Relaxed structures: amorphous Ga11Ge8Te58.3S22.7

A learned potential made each cell by melting and quenching, and set its density. DFT then relaxed only the atoms.

A cell of the glass (Ga8Ge6S18Te46), relaxed in r2SCAN-D3:
78
Lattice="13.5967 0 0 0 13.5967 0 0 0 13.5967" pbc="T T T"
S 3.362 3.074 0.12
Ge 3.784 12.106 0.088
Ga 7.548 9.752 0.151
S 3.854 6.623 0.509
Te 9.853 8.606 0.56
S 13.283 3.369 0.858
Te 7.75 12.232 1.125
Ga 5.326 3.388 1.263
Te 0.279 11.057 1.334
S 0.172 7.075 1.408
Te 9.373 1.882 1.619
Te 12.091 13.177 1.572
S 6.351 8.56 1.694
Ga 1.692 3.103 1.757
Ga 4.304 9.607 2.018
Te 9.313 4.686 2.089
Ga 2.317 6.814 2.113
S 5.621 1.391 2.314
S 4.167 11.871 2.276
S 1.901 1.172 2.865
S 5.434 5.006 2.964
Te 8.707 8.481 3.138
S 2.002 4.786 3.357
S 3.048 8.443 3.511
Te 8.788 11.426 3.574
Ge 3.901 1.56 3.761
Ga 7.54 4.585 3.993
Te 9.306 0.89 4.189
Te 0.958 10.772 4.197
Ge 3.912 3.984 4.321
Te 12.089 6.2 4.564
Te 11.154 8.996 4.843
Te 12.63 12.649 5.075
Te 12.438 2.471 5.221
Te 6.011 12.076 5.217
S 7.521 6.381 5.398
Te 7.384 2.523 5.569
Te 3.767 0.111 5.893
Te 0.925 6.892 6.088
Te 10.926 4.481 6.363
Te 8.935 9.373 6.676
Te 1.235 2.593 6.752
Te 3.944 4.866 6.801
Te 6.71 4.992 7.248
Te 4.355 8.437 7.229
Te 0.615 10.079 7.259
Te 6.121 10.664 7.538
Te 0.403 12.978 7.514
Te 9.953 1.333 7.946
Te 0.483 5.108 8.053
Te 10.057 10.779 8.871
Te 7.678 0.21 9
Te 12.111 7.23 9.314
Te 6.206 2.537 9.62
Te 3.709 8.395 9.847
S 9.212 5.047 9.954
Te 1.415 10.211 10.137
Te 4.431 12.683 10.165
Ge 11.071 1.546 10.293
S 12.574 3.165 10.352
Te 2.282 0.743 10.498
Ga 11.363 5.063 10.746
Te 9.159 8.891 10.715
Te 12.173 12.8 10.789
Te 5.106 5.349 10.97
Ge 8.178 3.463 11.076
Te 13.003 8.828 11.401
S 7.017 9.682 11.541
S 1.123 5.447 11.747
S 9.478 1.874 11.919
Te 5.717 13.44 12.519
Ga 3.116 5.119 12.657
S 11.34 5.765 12.879
Te 10.549 12.388 13.03
Te 1.473 13.266 12.988
Te 6.933 4.843 13.108
Te 3.487 9.595 13.126
Ge 13.412 5.395 13.558

A cell of the glass (Ga10Ge6S18Te47), relaxed in r2SCAN-D3:
81
Lattice="13.7459 0 0 0 13.7459 0 0 0 13.7459" pbc="T T T"
Te 11.673 2.605 0.357
Te 4.834 10.592 0.64
Te 8.545 10.966 0.553
Te 4.555 7.784 0.844
Ga 13.464 10.513 0.869
Te 11.611 5.348 1.02
Ge 1.855 7.509 1.109
Te 7.727 2.359 1.476
Ge 10.903 11.695 1.652
Te 11.747 8.712 1.893
Te 1.775 2.089 2.208
Te 13.358 0.194 2.312
Te 3.788 0.366 2.437
Te 7.961 9.01 2.488
Te 9.633 5.557 2.802
Te 0.797 11.551 3.032
Te 0.267 7.775 3.219
S 10.003 0.751 3.296
S 3.23 5.496 3.412
Ga 4.67 7.288 3.468
S 7.074 12.592 3.639
Te 6.781 2.731 4.157
S 6.738 6.713 4.176
Ga 11.95 1.227 4.381
S 3.845 9.127 4.436
S 12.528 3.401 4.541
Ga 8.003 10.683 4.504
Ge 8.153 0.533 4.567
S 10.222 11.274 5.033
Te 10.381 4.065 5.367
Te 1.857 5.775 5.415
Te 11.628 9.183 5.967
Te 4.53 12.541 5.96
Te 3.429 1.329 6.075
Ga 6.747 7.721 6.187
Ga 3.162 7.943 6.168
S 12.279 0.161 6.39
S 7.042 9.933 6.413
Ga 10.269 12.791 6.721
S 8.475 0.383 6.753
Te 4.491 4.516 6.929
Te 12.791 6.701 7.169
Te 7.03 3.499 7.332
S 1.778 9.436 7.299
S 4.872 7.043 7.472
Te 8.585 6.415 7.579
Ga 2.887 11.519 7.68
Ga 12.428 1.725 8.148
S 0.701 2.719 8.098
Te 9.764 8.97 8.137
Ge 2.138 1.059 8.296
Te 10.88 3.768 8.301
S 1.228 12.788 8.514
Te 10.789 11.916 9.176
Te 1.351 5.925 9.3
Ge 11.918 7.835 9.339
Te 4.837 10.885 9.296
Ge 1.457 8.512 9.366
Te 5.326 0.473 9.944
S 13.314 9.508 10.021
S 3.251 1.711 10.124
Te 6.705 2.974 10.186
Te 8.217 12.216 10.289
Te 9.504 1.985 10.447
Te 12.187 0.613 10.584
Te 7.096 6.29 10.691
Te 3.639 8.955 10.835
Te 7.813 8.992 10.857
Te 11.259 6.357 11.336
Te 3.035 5.468 11.553
Te 13.309 2.948 11.92
Te 8.682 0.062 12.462
Te 1.994 12.942 12.472
Te 10.047 8.592 12.61
Ga 2.762 10.535 12.875
S 1.01 9.09 13.337
Te 7.741 5.842 13.384
S 12.1 11.784 13.375
Te 4.426 0.007 13.451
Te 5.975 3.651 13.618
Te 1.417 5.169 13.724

A cell of the glass (Ga8Ge7S18Te46), relaxed in r2SCAN-D3:
79
Lattice="13.6427 0 0 0 13.6427 0 0 0 13.6427" pbc="T T T"
Ga 13.305 0.851 0.115
S 11.455 13.373 0.324
S 1.791 13.538 0.331
Te 9.52 3.004 0.507
Ge 0.948 4.144 0.979
S 8.093 12.846 1.058
Te 8.494 5.552 1.352
Ge 6.18 0.209 1.482
S 13.532 2.344 1.866
Te 1.354 9.659 1.92
S 4.656 12.267 1.907
Te 12.887 7.944 2.092
Ga 2.928 0.006 2.424
Ga 11.316 3.008 2.397
Te 7.747 8.77 2.445
Ge 12.252 12.508 2.357
S 10.447 11.019 2.485
S 3.5 2.154 2.887
Te 1.582 5.689 3.059
Te 6.054 5.016 3.282
Te 5.39 7.843 3.444
S 11.346 4.897 3.586
Te 6.53 1.483 3.74
Ge 11.428 9.43 3.66
Te 11.137 0.962 4.122
S 1.809 12.967 4.221
Te 9.455 7.957 4.548
Te 8.559 13.468 4.531
Te 5.421 11.07 4.576
Ga 13.271 4.705 4.714
Ge 2.874 2.29 5.042
Te 3.605 4.955 5.015
Te 0.264 2.234 5.389
Te 1.665 9.378 5.407
Te 12.874 10.757 5.437
Ge 3.117 11.906 5.798
S 13.534 6.174 6.441
Te 5.818 9.102 6.607
Te 4.489 1.237 6.838
Te 8.702 3.237 6.811
Te 9.568 10.804 6.793
Te 7.944 5.868 7.046
Te 11.409 6.273 7.54
Te 10.551 13.461 7.518
Te 5.279 5.627 7.803
Te 1.006 13.026 8.006
Te 11.725 9.523 8.144
Te 11.099 3.383 8.202
Te 1.485 8.744 8.443
S 1.396 3.196 8.523
Te 7.267 9.956 8.857
Ga 3.441 2.365 8.976
Te 2.401 11.146 9.419
Te 12.309 13.161 9.538
Te 7.37 1.169 9.93
Te 5.3 3.923 9.944
Te 1.036 5.077 9.99
Te 10.996 8.14 10.515
Te 5.398 8.529 10.519
Te 9.14 12.76 10.702
S 3.454 0.807 10.789
Te 7.514 6.735 11.035
Te 10.401 3.578 11.06
Ga 12.952 3.979 11.589
Ga 5.595 0.528 11.686
S 0.118 1.774 11.734
Te 0.913 8.061 11.72
S 5.626 11.949 12.096
Ga 2.29 1.673 12.535
Te 10.775 9.946 12.576
Te 1.153 10.532 12.743
Ge 7.749 11.925 12.684
Te 3.301 6.85 12.8
S 8.378 9.781 12.936
Te 6.493 5.231 13.046
Te 4.71 9.118 13.229
S 13.018 5.209 13.514
S 5.552 1.707 13.635
S 2.807 3.607 13.556

A cell of the glass (Ga8Ge7S18Te46), relaxed in r2SCAN-D3:
79
Lattice="13.6427 0 0 0 13.6427 0 0 0 13.6427" pbc="T T T"
Te 8.336 9.184 0.073
Te 3.803 2.796 0.349
Te 11.878 9.18 0.484
Ga 2.368 0.415 0.726
Te 5.305 9.707 0.835
Te 7.285 4.847 1.09
Te 2.514 9.408 1.333
Te 6.751 0.853 1.35
S 0.413 1.419 1.351
Te 12.974 6.991 1.539
Ga 12.715 13.223 1.452
S 10.491 13.524 1.537
Te 3.127 6.811 2.297
S 3.512 13.009 2.297
Te 7.378 11.364 2.382
Te 5.827 7.456 2.692
S 13.562 11.614 2.695
Te 11.419 3.418 3.132
Te 3.875 3.451 3.084
Ge 10.296 1.065 3.405
Te 0.954 3.528 3.386
Ga 1.851 12.332 3.64
Te 10.894 10.1 3.653
Te 7.748 1.439 3.869
Te 8.165 9.549 4.327
Te 12.259 8.053 4.775
Te 9.333 6.344 4.927
S 2.317 10.471 4.872
S 1.329 0.571 4.96
Te 6.624 5.456 5.174
S 4.954 13.298 5.191
S 10.95 13.555 5.157
Te 0.599 5.237 5.538
Te 2.902 6.845 5.609
Te 10.723 4.122 5.814
Te 4.954 9.384 6.025
Ga 12.973 0.346 6.11
Ga 3.252 0.57 6.289
S 3.759 2.716 6.798
Ga 1.654 11.17 6.865
S 13.078 11.79 6.897
Ga 5.029 11.877 6.889
S 7.576 2.322 7.249
Ge 7.168 4.493 7.504
S 12.785 1.966 7.648
Te 6.87 8.223 7.71
Te 12.363 8.328 8.039
S 6.956 12.166 7.97
S 3.039 12.602 8.013
Te 9.472 5.479 8.374
Ge 1.224 4.438 8.503
Te 2.867 6.827 8.525
Te 1.245 9.175 8.787
Ge 4.512 2.752 8.911
S 5.515 4.79 8.987
S 9.596 0.041 9.081
Ge 7.002 10.342 9.16
Ga 11.762 0.782 9.283
Ge 8.234 1.74 9.311
Te 12.789 11.967 9.39
S 12.91 4.851 9.664
S 9.061 10.285 10.085
Te 2.342 2.782 10.267
Te 5.915 1.154 10.412
Te 9.397 3.757 10.567
Te 4.944 9.953 10.7
Te 11.956 8.428 11.056
Ge 13.133 6.148 11.45
Te 8.333 7.294 11.622
Te 11.855 1.632 11.748
Te 8.904 11.499 12.117
Te 2.067 12.678 12.191
Te 1.978 6.293 12.283
Te 12.783 12.704 12.432
Te 6.131 5.928 12.5
Te 5.058 12.04 12.485
Te 1.187 3.875 13.48
Te 11.794 5.018 13.453
Te 8.413 2.532 13.588

A cell of the glass (Ga10Ge6S18Te47), relaxed in r2SCAN-D3:
81
Lattice="13.7459 0 0 0 13.7459 0 0 0 13.7459" pbc="T T T"
Ge 7.084 13.309 0.051
Ga 10.097 7.319 0.22
Te 1.128 7.36 0.473
Te 3.169 13.547 0.874
Ge 5.416 1.166 1.146
Te 2.057 9.907 1.105
S 6.851 11.441 1.232
Te 11.685 2.554 1.37
S 8.134 7.887 1.41
S 11.404 5.99 1.461
Te 4.521 6.414 1.585
S 8.033 4.131 1.665
Ga 6.918 5.932 2.405
S 10.258 10.765 2.544
Te 12.534 0.271 2.641
Te 12.927 7.494 2.563
Te 1.618 3.904 2.743
Ga 8.327 11.913 2.898
Ge 9.092 8.957 3.177
S 8.601 0.397 3.298
S 5.393 2.237 3.258
Te 4.909 10.06 3.266
Te 2.211 13.296 3.454
Ga 3.196 5.771 3.668
Te 10.944 3.556 3.956
Ga 10.673 1.003 4.369
Te 12.657 10.952 4.604
Ga 3.828 1.182 4.679
Ga 7.013 1.253 4.721
Te 10.463 7.342 4.742
Te 7.323 10.228 4.722
Te 1.603 7.582 4.89
Te 7.191 6.288 5.014
Te 0.201 3.436 5.062
Te 3.225 9.787 5.407
Te 4.847 4.845 5.621
S 5.487 13.696 5.823
S 8.048 2.671 6.114
Te 10.874 9.609 6.277
S 10.856 0.132 6.41
Te 2.61 2.597 6.513
Te 1.31 13.453 6.767
Te 0.173 10.889 7.08
Ge 9.176 1.23 7.403
Te 3.161 6.285 7.559
Te 5.5 9.808 8.028
Ga 5.833 0.134 8.207
S 8.02 13.27 8.227
Te 12.631 3.314 8.473
Te 12.287 6.357 8.481
Te 7.606 6.331 8.866
Te 9.924 8.008 8.867
Te 13.604 0.506 8.988
Te 4.151 11.981 8.993
S 5.515 2.062 9.322
Te 10.166 2.599 9.427
Te 7.852 10.343 9.429
Te 1.652 7.999 9.592
Te 4.647 5.359 9.707
Te 11.182 11.161 10.143
Te 2.102 0.927 10.603
Te 2.216 3.642 10.799
Te 13.183 6.822 11.207
Te 0.145 10.935 11.198
Te 3.769 7.797 11.3
Ga 6.167 1.573 11.429
Ge 7.883 6.706 11.406
Te 7.532 9.37 12.017
S 5.762 13.155 12.007
S 8.161 2.424 12.075
S 9.793 5.966 12.173
Te 12.489 1.295 12.256
Te 13.476 4.179 12.283
Te 3.157 10.537 12.386
Ge 9.971 10.6 12.401
S 6.225 5.853 12.566
Te 9.601 13.148 13.095
S 4.996 2.76 13.32
Ga 7.099 3.878 13.417
Te 13.313 12.594 13.369
S 11.277 9.182 13.478

A cell of the glass (Ga8Ge6S18Te46), relaxed in r2SCAN-D3:
78
Lattice="13.5967 0 0 0 13.5967 0 0 0 13.5967" pbc="T T T"
Te 9.446 10.927 0.183
Te 5.608 12.439 0.327
S 1.797 9.304 0.809
Te 7.864 8.655 0.976
Te 3.334 1.301 1.081
Te 13.096 2.037 1.064
Ga 7.512 4.526 1.262
S 5.812 5.975 1.657
Te 11.626 8.054 1.726
S 7.101 2.299 1.827
S 13.418 11.897 2.041
Te 1.815 3.349 2.136
Te 3.827 8.928 2.307
Ga 0.045 9.643 2.275
S 9.334 4.849 2.578
Te 12.84 5.793 2.569
Ge 6.28 12.237 2.873
Te 2.423 12.736 3.341
Te 8.593 13.473 3.278
Te 6.596 9.625 3.472
Te 11.704 1.6 3.626
Te 9.959 11.141 3.619
Te 4.523 4.554 3.702
Ga 12.247 12.584 3.84
Te 2.901 6.927 4.014
S 0.707 9.099 4.414
Te 8.595 6.113 4.467
Te 4.793 13.569 4.524
Te 10.756 7.932 5.136
Te 0.33 2.669 5.162
Ge 1.683 10.971 5.186
Te 12.642 5.769 5.414
Te 3.357 3.14 5.907
Te 13.177 12.146 6.259
Ga 3.78 7.947 6.394
Te 3.787 10.521 6.565
Te 10.036 0.661 6.746
Te 7.48 3.596 6.801
S 5.917 7.309 6.755
Te 9.915 11.283 7.064
Te 10.824 4.458 7.376
Te 7.39 0.746 7.588
S 2.192 6.975 7.651
Te 10.058 7.998 7.773
Te 2.112 0.341 7.861
Te 13.11 2.813 7.881
Te 5.04 3.9 7.986
Te 7.336 11.393 8.092
Te 4.533 0.671 9.232
Te 5.834 7.551 9.173
Ge 3.301 6.947 9.555
Te 0.717 12.176 9.599
S 13.165 6.102 9.855
S 9.818 3.689 9.984
S 2.941 4.827 10.269
Te 10.808 12.2 10.265
Te 4.612 11.795 10.559
S 9.641 7.541 10.781
Te 8.432 10.895 10.951
S 2.898 8.53 11.06
Ge 0.924 5.03 11.205
Te 0.198 2.501 11.397
Ga 9.286 5.456 11.423
Ga 11.798 7.127 11.381
Ga 11.372 3.403 11.602
Te 2.224 12.443 11.819
S 8.213 1.185 12.005
S 12.81 9.002 12.059
Ga 1.187 8.062 12.507
Te 4.545 2.632 12.562
S 7.389 4.839 12.552
Te 5.835 8.743 12.747
Te 11.572 12.902 12.8
S 11.145 5.309 12.87
Ge 5.205 5.984 12.946
S 1.175 5.908 13.215
Te 10.152 1.785 13.405
Ge 6.559 1.306 13.51
